Relaxed crystal structures

NiIr2F9 (P321), relaxed in r2SCAN:
{"group": "P321", "cell": {"a": 4.959, "c": 7.185}, "sites": [["Ni", "1a", 0, 0, 0], ["Ir", "2d", "1/3", "2/3", 0.3368], ["F", "3f", 0.6519, 0, 0.5], ["F", "6g", 0.0383, 0.3347, 0.1759]]}

PbNi2F9 (P321), relaxed in r2SCAN:
{"group": "P321", "cell": {"a": 4.962, "c": 7.122}, "sites": [["Pb", "1a", 0, 0, 0], ["Ni", "2d", "1/3", "2/3", 0.3577], ["F", "3f", 0.6375, 0, 0.5], ["F", "6g", 0.0327, 0.3448, 0.1833]]}

NiRh2F9 (P321), relaxed in r2SCAN:
{"group": "P321", "cell": {"a": 4.94, "c": 7.068}, "sites": [["Ni", "1a", 0, 0, 0], ["Rh", "2d", "1/3", "2/3", 0.3375], ["F", "3f", 0.6486, 0, 0.5], ["F", "6g", 0.0424, 0.3351, 0.1766]]}

NiPd2F9 (P321), relaxed in r2SCAN:
{"group": "P321", "cell": {"a": 4.999, "c": 7.126}, "sites": [["Ni", "1a", 0, 0, 0], ["Pd", "2d", "1/3", "2/3", 0.3335], ["F", "3f", 0.6381, 0, 0.5], ["F", "6g", 0.0453, 0.3271, 0.1733]]}

Cu2NiF9 (P321), relaxed in r2SCAN:
{"group": "P321", "cell": {"a": 4.855, "c": 6.766}, "sites": [["Cu", "2d", "1/3", "2/3", 0.3395], ["Ni", "1a", 0, 0, 0], ["F", "3f", 0.6277, 0, 0.5], ["F", "6g", 0.0531, 0.3302, 0.1762]]}

ScRh2F9 (P321), relaxed in r2SCAN:
{"group": "P321", "cell": {"a": 4.897, "c": 7.207}, "sites": [["Sc", "1a", 0, 0, 0], ["Rh", "2d", "1/3", "2/3", 0.3436], ["F", "3f", 0.663, 0, 0.5], ["F", "6g", 0.024, 0.3337, 0.1775]]}
